Relaxed structures from a DFT study of interstitial Pt in SiC (P63mc)

They can include metastable forms and reference structures, such as a clean host or a free molecule. Learned potentials proposed many of the starting structures, and made any amorphous part.

A periodic cell (C48PtSi48, charge +4), relaxed in r2SCAN:
97
Lattice="0 0 10.0772 9.2335 5.3309 0 0 10.6619 0" pbc="T T T"
C 4.751 2.752 1.832
C 1.539 7.85 1.835
C 7.559 8.082 1.836
C 1.532 2.689 1.892
C 3.089 5.312 1.893
C 9.225 5.335 1.894
C 6.179 5.362 1.893
C 4.588 8.01 1.893
C 9.224 10.643 1.893
C 3.088 10.661 1.894
C 6.137 10.693 1.893
C 7.724 13.344 1.894
Si 3.332 1.928 2.43
Si 8.986 7.268 2.423
Si 1.538 9.493 2.424
Si 4.649 4.496 2.526
Si 3.1 7.067 2.525
Si 6.101 7.122 2.527
Si 7.663 9.827 2.525
Si 9.211 12.398 2.527
Si 6.209 12.452 2.526
Si 7.667 4.435 2.567
Si 1.54 4.487 2.566
Si 4.648 9.764 2.567
Pt 1.539 0.899 3.188
C 0.005 1.787 4.436
C 3.076 1.783 4.438
C 7.676 4.44 4.438
C 1.54 4.476 4.439
C 4.616 4.454 4.412
C 3.081 7.119 4.414
C 6.152 7.114 4.415
C 1.541 9.786 4.433
C 4.637 9.771 4.439
C 7.697 9.784 4.413
C 6.157 12.444 4.412
C 9.23 12.447 4.414
Si 4.674 2.708 5.063
Si 1.54 2.772 5.14
Si 3.089 5.347 5.064
Si 6.146 5.346 5.064
Si 9.152 5.292 5.141
Si 1.538 7.942 5.06
Si 4.616 7.993 5.065
Si 7.639 8.036 5.059
Si 3.162 10.622 5.14
Si 6.167 10.676 5.064
Si 9.223 10.676 5.065
Si 7.695 13.324 5.064
C 4.614 2.672 6.931
C 3.085 5.341 6.935
C 6.155 5.346 6.936
C 1.54 8.01 6.928
C 4.615 8.001 6.937
C 7.7 8.004 6.928
C 6.16 10.676 6.936
C 9.229 10.672 6.937
C 7.699 13.332 6.935
C 1.54 2.682 6.971
C 9.23 5.338 6.97
C 3.085 10.668 6.971
Si 1.542 0.899 7.564
Si 3.09 3.575 7.573
Si 6.173 3.573 7.554
Si 1.542 6.212 7.556
Si 4.619 6.229 7.575
Si 7.682 6.232 7.573
Si 3.084 8.88 7.573
Si 6.142 8.903 7.555
Si 9.226 8.906 7.573
Si 4.633 11.562 7.574
Si 7.696 11.56 7.574
Si 9.23 14.212 7.572
C 6.18 3.576 9.438
C 1.542 6.206 9.44
C 6.138 8.907 9.44
C 1.542 0.899 9.453
C 3.089 3.561 9.466
C 4.62 6.229 9.467
C 7.697 6.239 9.466
C 0.01 8.891 9.464
C 3.073 8.888 9.467
C 9.227 8.893 9.467
C 4.621 11.569 9.468
C 7.697 11.561 9.467
Si 0.01 0.015 10.029
Si 1.54 2.668 10.028
Si 4.655 2.696 10.022
Si 1.539 7.966 10.023
Si 7.661 8.027 10.024
Si 3.072 10.675 10.029
Si 3.083 5.338 10.075
Si 6.16 5.345 10.074
Si 4.614 8.004 10.075
Si 6.157 10.676 10.075
Si 9.231 10.67 10.075
Si 7.702 13.336 10.075

A periodic cell (C48PtSi48, charge +2), relaxed in r2SCAN:
97
Lattice="0 0 10.0772 9.2335 5.3309 0 0 10.6619 0" pbc="T T T"
Si 3.075 5.326 0.003
Si 1.534 7.972 0.004
Si 4.616 7.979 0.016
Si 7.672 8.002 0.004
Si 6.149 10.662 0.003
Si 9.218 10.668 0.016
C 4.699 2.713 1.776
C 1.54 2.685 1.853
C 3.077 5.325 1.894
C 6.167 5.339 1.881
C 1.542 7.97 1.878
C 4.616 7.985 1.898
C 7.674 8.01 1.878
C 3.096 10.654 1.852
C 6.151 10.664 1.893
C 9.223 10.666 1.898
C 7.708 13.33 1.881
C 9.232 15.989 1.888
Si 3.168 1.83 2.293
Si 1.528 4.451 2.503
Si 4.632 4.454 2.49
Si 3.078 7.097 2.518
Si 6.155 7.105 2.514
Si 9.202 7.121 2.463
Si 1.539 9.738 2.462
Si 4.619 9.76 2.502
Si 7.685 9.777 2.517
Si 6.172 12.445 2.489
Si 9.232 12.438 2.514
Si 7.69 15.1 2.502
C 3.472 2.008 4.12
Pt 1.903 1.1 4.389
C 1.502 4.528 4.412
C 4.622 4.484 4.4
C 3.07 7.1 4.419
C 6.156 7.091 4.411
C 9.102 7.114 4.391
C 1.488 9.654 4.39
C 4.675 9.699 4.411
C 7.685 9.769 4.418
C 6.192 12.421 4.399
C 9.216 12.446 4.41
C 7.651 15.077 4.403
Si 3.079 5.338 5.049
Si 6.152 5.344 5.043
Si 4.631 7.926 5.048
Si 6.164 10.659 5.049
Si 9.179 10.71 5.048
Si 7.703 13.314 5.044
Si 4.771 2.755 5.083
Si 9.102 5.256 5.112
Si 1.517 7.918 5.074
Si 7.618 8.016 5.075
Si 3.18 10.227 5.25
Si 1.213 2.97 5.252
C 4.612 2.664 6.932
C 3.069 5.329 6.926
C 6.149 5.329 6.921
C 1.529 7.974 6.946
C 4.607 7.976 6.933
C 7.671 7.996 6.947
C 6.149 10.654 6.926
C 9.211 10.662 6.933
C 7.69 13.321 6.921
C 1.49 2.703 7.026
C 3.087 10.6 7.024
C 9.207 15.977 6.952
Si 3.079 3.571 7.57
Si 6.17 3.562 7.56
Si 1.525 6.198 7.577
Si 4.613 6.204 7.571
Si 7.671 6.22 7.582
Si 3.073 8.817 7.629
Si 6.132 8.882 7.577
Si 9.172 8.913 7.63
Si 1.52 11.538 7.566
Si 4.633 11.543 7.569
Si 7.679 11.553 7.571
Si 9.225 14.192 7.581
C 3.084 3.556 9.444
C 6.186 3.571 9.423
C 1.538 11.548 9.45
C 4.622 11.555 9.443
C 1.531 6.202 9.46
C 4.616 6.21 9.458
C 7.694 6.227 9.461
C 0.007 8.877 9.46
C 3.076 8.852 9.483
C 6.138 8.886 9.46
C 9.204 8.898 9.483
C 7.686 11.553 9.458
Si 1.526 2.678 10.047
Si 4.654 2.688 10.01
Si 3.085 10.644 10.047
Si 6.16 5.333 10.073
Si 7.699 13.329 10.073
Si 9.23 15.988 10.071

A periodic cell (C48PtSi48), relaxed in r2SCAN:
97
Lattice="0 0 10.0772 9.2335 5.3309 0 0 10.6619 0" pbc="T T T"
Si 0.008 5.335 0.016
Si 3.104 5.35 0.005
Si 6.153 5.328 0.015
Si 1.554 7.985 0.001
Si 4.632 7.995 0.011
Si 7.716 7.99 0.025
Si 6.177 10.656 0.016
Si 7.702 13.309 0.018
Pt 1.222 1.122 1.556
C 1.94 2.978 1.759
C 6.117 5.328 1.902
C 3.098 5.386 1.893
C 1.54 7.955 1.886
C 4.595 8.007 1.894
C 7.569 8.028 1.914
C 3.183 10.618 1.881
C 6.166 10.648 1.9
C 9.221 10.664 1.903
C 4.732 13.341 1.875
C 7.686 13.275 1.901
C 9.054 15.724 1.908
Si 1.554 4.517 2.53
Si 4.597 4.45 2.516
Si 3.085 7.121 2.523
Si 6.076 7.099 2.538
Si 4.65 9.758 2.533
Si 7.688 9.78 2.547
Si 6.188 12.402 2.524
Si 9.22 12.429 2.529
Si 3.236 12.524 2.546
Si 1.539 9.665 2.58
Si 7.583 15.02 2.564
Si 8.787 6.987 2.761
C 3.083 1.787 4.415
C 4.599 4.439 4.415
C 1.526 4.462 4.418
C 3.069 7.115 4.417
C 6.132 7.101 4.437
C 1.526 9.765 4.443
C 4.622 9.765 4.42
C 7.688 9.77 4.441
C 6.151 12.423 4.418
C 9.225 12.439 4.425
C 7.649 15.073 4.448
C 9.153 7.106 4.539
Si 1.523 2.678 5.013
Si 3.069 5.338 5.036
Si 3.084 10.662 5.025
Si 4.624 13.327 5.043
Si 6.131 5.321 5.06
Si 1.533 7.985 5.056
Si 4.602 7.998 5.055
Si 7.64 8.014 5.117
Si 6.15 10.657 5.055
Si 9.229 10.665 5.053
Si 7.681 13.306 5.059
Si 9.196 15.96 5.071
C 1.545 2.677 6.904
C 0.002 5.331 6.937
C 3.084 5.345 6.913
C 6.151 5.331 6.94
C 1.543 7.987 6.932
C 4.619 7.999 6.938
C 3.09 10.66 6.906
C 6.161 10.657 6.938
C 4.639 13.325 6.913
C 7.697 13.313 6.938
C 9.226 15.978 6.942
C 7.678 8.005 6.976
Si 3.112 3.569 7.512
Si 1.551 11.554 7.51
Si 4.628 11.554 7.549
Si 0.004 3.559 7.562
Si 1.546 6.212 7.564
Si 4.619 6.224 7.567
Si 7.687 6.22 7.569
Si 0.006 8.863 7.556
Si 3.08 8.883 7.551
Si 6.148 8.892 7.591
Si 7.699 11.543 7.574
Si 6.17 14.215 7.564
C 3.173 3.603 9.371
C 0.013 8.841 9.437
C 3.095 8.866 9.443
C 1.599 11.545 9.352
C 4.656 11.556 9.441
C 0.017 3.567 9.457
C 1.553 6.212 9.458
C 4.635 6.232 9.457
C 7.685 6.22 9.457
C 6.172 8.885 9.476
C 7.707 11.543 9.463
C 6.19 14.22 9.454
Si 1.637 2.794 9.981
Si 3.145 10.634 10.03
Si 9.178 15.929 10.006
Si 4.657 13.334 10.066

A periodic cell (C48PtSi48, charge +1, atomic moments summing to 0.6 μB), relaxed in r2SCAN:
97
Lattice="0 0 10.0772 9.2335 5.3309 0 0 10.6619 0" pbc="T T T"
Si 3.079 5.322 0.005
Si 6.161 5.334 0.001
Si 1.536 7.971 0.003
Si 4.614 7.983 0.015
Si 7.672 8.005 0.003
Si 6.149 10.666 0.005
Si 9.221 10.665 0.015
Si 7.7 13.329 0.001
C 4.694 2.709 1.79
C 1.536 2.68 1.853
C 3.08 5.322 1.894
C 6.165 5.341 1.885
C 1.542 7.965 1.874
C 4.613 7.988 1.897
C 7.67 8.014 1.873
C 3.09 10.652 1.854
C 6.15 10.667 1.894
C 9.225 10.662 1.897
C 7.709 13.329 1.885
C 9.227 15.988 1.883
Si 3.166 1.829 2.353
Si 1.533 4.443 2.505
Si 4.633 4.449 2.504
Si 7.69 4.439 2.507
Si 0 7.103 2.518
Si 3.078 7.095 2.52
Si 6.152 7.11 2.518
Si 9.196 7.124 2.471
Si 1.536 9.732 2.472
Si 4.615 9.768 2.505
Si 7.684 9.779 2.52
Si 6.169 12.448 2.504
C 3.452 2.004 4.147
C 7.647 4.414 4.405
C 1.512 4.531 4.409
C 4.642 4.491 4.408
C 3.076 7.09 4.418
C 6.147 7.103 4.413
C 9.051 7.132 4.391
C 1.472 9.601 4.392
C 4.681 9.705 4.409
C 7.679 9.78 4.418
Pt 1.813 11.706 4.38
C 6.208 12.435 4.408
C 9.222 12.432 4.413
Si 3.095 5.331 5.043
Si 6.152 5.353 5.04
Si 4.625 7.936 5.045
Si 6.165 10.675 5.043
Si 9.186 10.699 5.045
Si 7.711 13.312 5.04
Si 4.753 2.745 5.062
Si 9.097 5.251 5.115
Si 1.525 7.908 5.069
Si 7.613 8.027 5.069
Si 1.262 2.947 5.215
Si 3.184 10.276 5.216
C 4.622 2.667 6.93
C 3.074 5.326 6.926
C 6.154 5.334 6.923
C 1.532 7.97 6.948
C 4.609 7.979 6.933
C 7.669 8.002 6.947
C 6.151 10.66 6.926
C 9.215 10.662 6.933
C 7.697 13.323 6.923
C 1.498 2.705 7.01
C 3.093 10.604 7.011
C 9.206 15.976 6.96
Si 3.086 3.565 7.566
Si 1.531 6.196 7.574
Si 4.615 6.206 7.569
Si 7.674 6.226 7.582
Si 3.074 8.825 7.618
Si 6.133 8.887 7.574
Si 9.181 8.909 7.617
Si 1.526 11.541 7.554
Si 4.631 11.549 7.566
Si 7.683 11.554 7.569
Si 6.172 14.224 7.557
Si 9.23 14.193 7.582
C 3.086 3.554 9.445
C 6.186 3.571 9.428
C 1.538 11.548 9.444
C 4.622 11.556 9.445
C 1.535 6.199 9.459
C 4.617 6.212 9.458
C 7.693 6.229 9.461
C 0.009 8.876 9.461
C 3.075 8.856 9.478
C 6.137 8.89 9.459
C 9.207 8.896 9.477
C 7.689 11.553 9.458
Si 4.653 2.685 10.024
Si 1.529 2.675 10.053
Si 3.082 10.648 10.054
Si 9.23 15.99 10.072

A periodic cell (C48PtSi48, charge +3, atomic moments summing to 0.7 μB), relaxed in r2SCAN:
97
Lattice="0 0 10.0772 9.2335 5.3309 0 0 10.6619 0" pbc="T T T"
Si 3.078 5.335 0.003
Si 6.152 10.673 0.003
C 4.75 2.752 1.837
C 9.153 5.294 1.83
C 1.534 7.865 1.837
C 7.57 8.071 1.838
C 1.534 2.686 1.894
C 3.08 5.315 1.897
C 6.157 5.364 1.891
C 4.586 8.009 1.893
C 9.221 10.642 1.893
C 3.087 10.664 1.895
C 6.136 10.685 1.897
C 7.715 13.325 1.891
Si 8.989 7.2 2.404
Si 1.487 9.529 2.406
Si 3.331 1.932 2.459
Si 7.648 4.425 2.538
Si 4.639 4.496 2.531
Si 3.091 7.076 2.525
Si 6.102 7.123 2.525
Si 7.666 9.814 2.524
Si 6.205 12.445 2.531
Si 9.211 12.399 2.525
Si 1.534 4.474 2.561
Si 4.633 9.767 2.561
Pt 1.558 0.91 3.222
C 7.677 4.441 4.424
C 1.544 4.473 4.437
C 4.627 4.465 4.418
C 0.007 7.118 4.414
C 3.086 7.121 4.414
C 6.16 7.123 4.414
C 9.232 7.115 4.446
C 1.536 9.78 4.445
C 4.638 9.776 4.437
C 7.701 9.787 4.414
C 6.173 12.449 4.418
C 3.155 1.83 4.484
Si 4.692 2.718 5.085
Si 1.566 2.762 5.134
Si 3.094 5.348 5.06
Si 9.155 5.294 5.134
Si 6.153 5.353 5.056
Si 1.547 7.959 5.054
Si 4.621 7.999 5.059
Si 7.659 8.035 5.053
Si 3.167 10.65 5.133
Si 6.171 10.68 5.06
Si 9.23 10.677 5.06
Si 7.705 13.327 5.056
C 3.087 5.34 6.935
C 6.157 5.349 6.931
C 1.545 8.007 6.927
C 4.616 8.003 6.934
C 7.7 8.01 6.926
C 6.16 10.679 6.935
C 9.232 10.671 6.935
C 7.703 13.333 6.931
C 1.546 2.682 6.971
C 4.637 2.686 6.954
C 9.227 5.336 6.97
C 3.088 10.673 6.971
Si 1.541 0.897 7.567
Si 3.097 3.573 7.579
Si 6.183 3.578 7.564
Si 1.544 6.213 7.555
Si 4.62 6.231 7.572
Si 7.681 6.237 7.566
Si 0.001 8.876 7.567
Si 3.085 8.885 7.572
Si 6.145 8.905 7.554
Si 9.23 8.904 7.572
Si 4.636 11.57 7.578
Si 7.698 11.56 7.572
C 6.183 3.578 9.446
C 1.539 6.204 9.44
C 6.135 8.906 9.44
C 1.528 0.89 9.455
C 3.087 3.558 9.471
C 4.613 6.228 9.464
C 7.682 6.242 9.451
C 0.006 8.876 9.451
C 3.071 8.889 9.466
C 9.227 8.89 9.465
C 4.618 11.569 9.472
C 7.693 11.555 9.464
Si 1.538 2.659 10.042
Si 4.654 2.696 10.033
Si 9.214 5.328 10.018
Si 1.537 7.965 10.027
Si 7.659 8.023 10.026
Si 3.065 10.677 10.042
Si 6.153 5.348 10.076
Si 4.609 8.004 10.076
Si 9.229 10.665 10.076
Si 7.7 13.33 10.076

A periodic cell (C48PtSi48, charge +2), relaxed in r2SCAN:
97
Lattice="0 0 10.0772 9.2335 5.3309 0 0 10.6619 0" pbc="T T T"
C 8.762 5.059 1.487
Pt 1.123 0.647 1.738
C 4.655 2.689 1.879
C 1.598 2.766 1.87
C 0.004 5.336 1.892
C 3.088 5.32 1.878
C 6.1 5.359 1.878
C 1.569 7.917 1.885
C 4.62 7.999 1.892
C 7.64 8.064 1.884
C 3.195 10.668 1.869
C 6.149 10.676 1.878
C 7.688 13.267 1.878
Si 7.522 4.344 2.543
Si 1.557 4.51 2.542
Si 4.6 4.452 2.525
Si 0.001 7.096 2.538
Si 3.122 7.058 2.526
Si 6.144 7.118 2.537
Si 4.681 9.757 2.542
Si 7.674 9.837 2.526
Si 6.154 12.42 2.524
Si 3.187 1.841 2.59
Si 9.144 7.516 2.729
Si 1.847 9.493 2.73
C 3.091 1.786 4.443
C 4.622 4.444 4.41
C 7.695 4.444 4.395
C 1.55 4.464 4.42
C 0.011 7.112 4.423
C 3.098 7.101 4.415
C 6.164 7.117 4.422
C 4.639 9.774 4.42
C 7.697 9.796 4.415
C 6.158 12.444 4.41
C 9.216 7.175 4.507
C 1.588 9.726 4.507
Si 0.005 0.004 5.006
Si 6.153 5.338 5.035
Si 7.699 13.323 5.036
Si 1.562 2.703 5.075
Si 4.639 2.679 5.057
Si 0.005 5.341 5.051
Si 3.095 5.333 5.052
Si 1.561 7.945 5.089
Si 4.627 7.997 5.051
Si 7.66 8.042 5.089
Si 3.121 10.665 5.075
Si 6.166 10.677 5.052
C 1.55 2.683 6.936
C 4.631 2.674 6.929
C 0.005 5.336 6.93
C 3.085 5.332 6.929
C 6.148 5.332 6.906
C 9.229 5.329 6.896
C 1.559 7.971 6.938
C 4.623 8 6.93
C 7.682 8.028 6.938
C 3.098 10.664 6.936
C 6.16 10.669 6.929
C 7.691 13.321 6.907
Si 1.549 0.895 7.498
Si 7.666 6.246 7.496
Si 0.008 8.848 7.496
Si 3.1 3.564 7.553
Si 6.168 3.562 7.55
Si 1.548 6.205 7.57
Si 4.618 6.225 7.554
Si 3.088 8.878 7.553
Si 6.147 8.9 7.569
Si 9.232 8.898 7.553
Si 7.699 11.55 7.554
Si 4.636 11.566 7.553
C 1.538 0.889 9.38
C 3.102 3.565 9.44
C 6.17 3.563 9.449
C 4.609 6.225 9.447
C 7.632 6.262 9.366
C 0.005 8.81 9.366
C 3.088 8.877 9.447
C 9.231 8.9 9.446
C 7.695 11.542 9.447
C 4.638 11.567 9.439
C 1.545 6.212 9.46
C 6.152 8.895 9.459
Si 9.118 5.265 9.781
Si 1.549 2.718 10.003
Si 3.128 10.647 10.004
Si 4.631 2.675 10.065
Si 0.001 5.342 10.076
Si 3.083 5.335 10.068
Si 6.137 5.341 10.056
Si 1.552 7.988 10.056
Si 4.625 7.993 10.076
Si 7.693 8.013 10.055
Si 6.161 10.665 10.068
Si 7.693 13.308 10.057

A periodic cell (C48PtSi48, charge +1, atomic moments summing to 0.6 μB), relaxed in r2SCAN:
97
Lattice="0 0 10.0772 9.2335 5.3309 0 0 10.6619 0" pbc="T T T"
C 1.541 2.634 1.829
C 3.118 5.349 1.828
C 7.674 7.965 1.832
C 6.103 10.678 1.833
C 9.224 15.956 1.845
C 4.606 2.664 1.871
C 6.154 5.32 1.861
C 1.531 7.992 1.879
C 4.609 7.995 1.871
C 3.063 10.649 1.863
C 9.224 10.66 1.875
C 7.68 13.323 1.878
Si 1.619 4.423 2.413
Si 9.222 7.06 2.439
Si 7.596 9.749 2.431
Si 4.623 4.438 2.496
Si 7.683 4.436 2.496
Si 3.072 7.106 2.494
Si 6.137 7.088 2.482
Si 1.529 9.768 2.495
Si 4.594 9.769 2.497
Si 3.075 12.419 2.479
Si 6.138 12.436 2.496
Si 9.22 12.439 2.486
Pt 0.028 3.857 4.329
C 1.952 4.302 4.278
C 9.217 6.986 4.341
C 7.3 9.636 4.294
C 4.659 4.426 4.395
C 7.68 4.453 4.391
C 6.069 7.03 4.381
C 3.058 7.114 4.396
C 1.533 9.787 4.393
C 4.57 9.762 4.394
C 3.144 12.367 4.379
C 6.146 12.447 4.396
C 9.215 12.603 4.391
Si 6.151 5.297 5.024
Si 4.589 7.999 5.018
Si 1.567 8.05 5.034
Si 3.066 10.629 5.026
Si 6.061 10.691 5.05
Si 4.627 13.331 5.02
Si 7.636 13.384 5.034
Si 9.218 15.951 5.029
Si 1.693 2.519 5.106
Si 3.177 5.36 5.051
Si 7.504 7.888 5.088
Si 9.196 11.088 5.278
C 1.551 2.652 6.944
C 4.606 2.672 6.906
C 3.079 5.347 6.928
C 6.148 5.332 6.908
C 9.222 5.328 6.91
C 1.537 8.014 6.917
C 4.606 8.005 6.904
C 7.66 7.988 6.933
C 3.066 10.662 6.91
C 6.133 10.678 6.929
C 7.673 13.346 6.917
C 9.219 10.742 7.037
Si 4.626 6.234 7.549
Si 9.223 8.89 7.524
Si 3.087 3.566 7.556
Si 6.136 3.566 7.553
Si 7.684 6.204 7.554
Si 1.571 6.262 7.596
Si 3.077 8.895 7.552
Si 6.129 8.897 7.555
Si 1.529 11.53 7.56
Si 4.591 11.564 7.55
Si 7.638 11.596 7.599
Si 9.223 14.22 7.551
C 3.075 3.563 9.435
C 6.144 3.555 9.44
C 4.629 6.231 9.428
C 7.691 6.207 9.429
C 3.072 8.885 9.44
C 6.142 8.894 9.435
C 9.224 8.888 9.419
C 1.526 11.536 9.433
C 4.589 11.561 9.43
C 9.224 14.203 9.435
C 1.547 6.229 9.462
C 7.668 11.56 9.464
Si 1.533 2.655 10.034
Si 3.098 5.343 10.044
Si 7.681 7.986 10.036
Si 6.119 10.673 10.049
Si 9.223 15.976 10.049
Si 4.604 2.669 10.062
Si 6.152 5.33 10.058
Si 1.534 8.001 10.071
Si 4.611 8.001 10.062
Si 3.064 10.659 10.059
Si 9.222 10.668 10.056
Si 7.679 13.333 10.072

A periodic cell (C48PtSi48), relaxed in r2SCAN:
97
Lattice="0 0 10.0772 9.2335 5.3309 0 0 10.6619 0" pbc="T T T"
Si 6.174 5.322 0.011
Si 7.713 7.986 0
C 1.54 2.591 1.827
C 9.192 10.66 1.828
C 3.074 5.293 1.877
C 6.165 5.321 1.891
C 1.546 7.988 1.869
C 4.655 8.003 1.861
C 7.708 7.981 1.886
C 3.082 10.644 1.881
C 6.147 10.656 1.874
C 4.615 13.312 1.884
C 7.669 13.326 1.855
C 9.232 15.966 1.875
Si 1.444 4.343 2.446
Si 0.003 1.743 2.516
Si 4.621 4.427 2.503
Si 3.125 7.118 2.472
Si 6.17 7.098 2.515
Si 1.54 9.759 2.499
Si 4.62 9.767 2.517
Si 7.676 9.761 2.501
Si 3.076 12.42 2.506
Si 6.149 12.426 2.51
Si 9.197 12.444 2.472
Si 7.697 15.085 2.51
C 1.067 4.087 4.246
Pt 1.744 5.963 4.326
C 4.769 4.375 4.399
C 9.211 7.015 4.41
C 6.187 7.093 4.411
C 3.268 7.284 4.388
C 7.536 9.733 4.392
C 1.544 9.802 4.394
C 4.61 9.797 4.411
C 3.083 12.422 4.405
C 6.141 12.428 4.405
C 9.109 12.493 4.363
C 7.719 15.07 4.404
Si 1.51 2.566 5.039
Si 6.25 5.325 5.035
Si 7.71 7.961 5.022
Si 3.088 10.657 5.029
Si 6.099 10.677 5.034
Si 4.622 13.289 5.037
Si 7.652 13.321 5.039
Si 9.225 15.953 5.033
Si 1.502 8.116 5.09
Si 4.716 8.056 5.072
Si 9.003 10.525 5.084
Si 3.588 5.417 5.235
C 1.554 2.646 6.925
C 6.186 5.324 6.929
C 1.548 8.002 6.944
C 7.712 7.982 6.915
C 0.012 10.641 6.921
C 3.088 10.648 6.917
C 9.208 10.633 6.94
C 6.155 10.659 6.921
C 4.63 13.31 6.921
C 7.694 13.319 6.925
C 3.171 5.321 7.021
C 4.657 8.002 6.953
Si 1.554 6.201 7.523
Si 0.012 3.526 7.558
Si 3.101 3.522 7.564
Si 4.686 6.236 7.622
Si 7.722 6.21 7.56
Si 3.103 8.882 7.563
Si 6.19 8.89 7.565
Si 1.552 11.527 7.551
Si 4.622 11.538 7.559
Si 7.684 11.548 7.561
Si 6.163 14.207 7.558
Si 9.231 14.206 7.567
C 0.014 3.534 9.441
C 3.084 3.53 9.446
C 6.152 3.552 9.446
C 1.547 6.203 9.426
C 0.001 8.868 9.449
C 3.096 8.871 9.449
C 6.185 8.885 9.449
C 1.547 11.515 9.432
C 4.62 11.539 9.449
C 7.687 11.55 9.436
C 4.646 6.221 9.487
C 7.71 6.209 9.451
Si 1.547 2.626 10.047
Si 9.225 10.654 10.043
Si 3.087 5.31 10.068
Si 1.548 7.981 10.061
Si 4.647 8.002 10.072
Si 0.008 10.641 10.071
Si 3.085 10.645 10.073
Si 6.161 10.658 10.072
Si 4.619 13.314 10.075
Si 7.686 13.321 10.061

A periodic cell (C92PtSi92, charge +2), relaxed in r2SCAN:
185
Lattice="1.5389 7.9964 10.0772 10.7724 7.9964 0 -9.2335 10.6619 0" pbc="T T T"
Si -1.547 7.991 0.001
Si 1.528 7.979 0.02
Si 4.621 7.982 0.016
Si -0.005 10.655 0.005
Si 3.072 10.653 0.008
Si 6.151 10.658 0.001
Si -1.544 13.328 0.006
Si 1.536 13.323 0.005
Si 4.615 13.321 0.004
Si -0.004 16.003 0.011
C 1.54 2.685 1.843
C -6.138 10.65 1.843
C -4.535 13.373 1.764
C -0.01 5.332 1.886
C 3.078 5.329 1.89
C -4.62 7.986 1.884
C -1.547 7.995 1.886
C 1.532 7.989 1.899
C 4.618 7.99 1.896
C 7.696 8.002 1.886
C -3.08 10.66 1.887
C -0.001 10.658 1.888
C 3.073 10.658 1.889
C 6.149 10.658 1.886
C 9.216 10.673 1.863
C -1.526 13.33 1.887
C 1.543 13.322 1.888
C 4.616 13.319 1.888
C 7.688 13.322 1.883
C -3.063 16.003 1.879
C 0.003 15.997 1.895
C 3.081 15.969 1.868
C 1.535 18.656 1.885
Si -6.063 12.491 2.281
Si -1.548 4.444 2.51
Si 1.53 4.452 2.496
Si -3.079 7.098 2.51
Si -0.011 7.112 2.516
Si 3.076 7.108 2.52
Si 6.16 7.112 2.515
Si -4.612 9.759 2.496
Si -1.54 9.771 2.515
Si 1.536 9.769 2.519
Si 4.611 9.769 2.517
Si 7.685 9.776 2.512
Si 10.743 9.789 2.46
Si -3.058 12.444 2.489
Si 0.006 12.434 2.515
Si 3.078 12.432 2.521
Si 6.153 12.432 2.517
Si -4.597 15.117 2.486
Si -1.535 15.104 2.516
Si 1.536 15.094 2.515
Si 4.617 15.09 2.514
Si 3.076 17.734 2.462
Si -0.008 17.769 2.51
C -5.757 12.671 4.109
C 1.506 4.539 4.406
C -0.019 7.139 4.409
C 3.072 7.116 4.411
C -4.551 9.693 4.407
C -1.538 9.774 4.408
C 1.535 9.771 4.411
C 4.605 9.77 4.409
C 7.664 9.773 4.411
C -3.032 12.429 4.398
C 0.009 12.426 4.409
C 3.076 12.43 4.414
C 6.149 12.433 4.41
C 9.225 12.436 4.411
C -4.601 15.15 4.396
C -1.546 15.095 4.411
C 1.523 15.077 4.415
C 4.614 15.087 4.415
C 7.712 15.074 4.405
C -0.05 17.741 4.407
C 3.025 17.65 4.393
C -3.086 17.779 4.409
Pt 3.447 19.753 4.376
C 1.416 20.446 4.389
Si -0.053 5.4 5.044
Si -1.549 8.007 5.04
Si 1.534 8.003 5.038
Si 4.608 8.001 5.034
Si -3.053 10.657 5.045
Si 0.001 10.654 5.036
Si 3.07 10.655 5.034
Si 6.13 10.661 5.035
Si -1.507 13.322 5.037
Si 1.537 13.303 5.04
Si 4.611 13.307 5.041
Si 7.684 13.314 5.037
Si 6.188 15.909 5.045
Si -6.147 16.021 5.043
Si -3.062 16.018 5.038
Si -0.016 15.963 5.043
Si -1.57 18.662 5.04
Si 9.148 10.68 5.066
Si -4.455 13.421 5.077
Si 3.054 15.902 5.073
Si 1.404 18.579 5.11
Si 2.748 21.64 5.248
Si 4.726 18.205 5.255
C 1.531 7.993 6.923
C -3.082 10.656 6.925
C -0.007 10.657 6.921
C 3.068 10.655 6.919
C 6.149 10.66 6.918
C -4.623 13.322 6.931
C -1.544 13.321 6.923
C 1.531 13.318 6.926
C 4.611 13.32 6.926
C 7.691 13.327 6.92
C 10.757 13.337 6.932
C -6.16 15.993 6.923
C -3.081 15.988 6.922
C -0.008 15.983 6.928
C 6.153 15.972 6.935
C 9.224 15.997 6.925
C -4.623 18.655 6.918
C -1.546 18.652 6.922
C -0.013 21.32 6.938
C 3.068 15.97 6.95
C 1.515 18.641 6.952
C 4.628 18.591 7.028
C 3.03 21.365 7.023
Si 3.071 8.881 7.548
Si 1.53 11.543 7.549
Si 4.606 11.544 7.542
Si 7.684 11.558 7.546
Si -4.617 16.881 7.549
Si -3.086 19.543 7.542
Si -0.006 8.884 7.555
Si -1.54 11.545 7.555
Si -3.072 14.216 7.57
Si -0.006 14.206 7.56
Si 3.068 14.188 7.571
Si 6.152 14.196 7.564
Si 9.22 14.228 7.562
Si 4.615 16.809 7.637
Si -7.7 16.886 7.56
Si -1.545 16.876 7.561
Si 1.525 16.853 7.582
Si 7.691 16.875 7.566
Si -0.027 19.545 7.578
Si 3.059 19.534 7.567
Si 6.172 19.538 7.577
Si 1.483 22.246 7.63
Si 4.62 22.228 7.572
C 3.076 8.882 9.442
C -1.551 11.548 9.443
C 1.526 11.552 9.438
C 4.619 11.552 9.428
C -4.619 16.868 9.436
C 10.768 16.882 9.448
C -3.073 19.546 9.428
C -1.515 22.228 9.417
C -3.081 14.21 9.455
C -0.007 14.212 9.451
C 3.073 14.204 9.46
C 6.155 14.208 9.455
C 9.235 14.223 9.452
C -1.543 16.878 9.452
C 1.535 16.873 9.464
C 4.612 16.855 9.497
C 7.687 16.879 9.456
C -0.004 19.546 9.461
C 3.072 19.541 9.451
C 6.15 19.542 9.459
C 1.527 22.222 9.489
C 4.617 22.202 9.451
C 3.076 24.874 9.451
Si 3.07 10.672 10.031
Si -4.611 18.645 10.032
Si -3.046 21.342 9.995
Si 1.535 7.996 10.062
Si -0.012 10.665 10.055
Si -1.543 13.322 10.073
Si 1.529 13.324 10.073
Si 4.616 13.321 10.073
Si 7.702 13.331 10.069
Si -3.081 15.986 10.071
Si 9.23 15.997 10.074
Si -1.545 18.655 10.072
Si 4.615 23.978 10.061
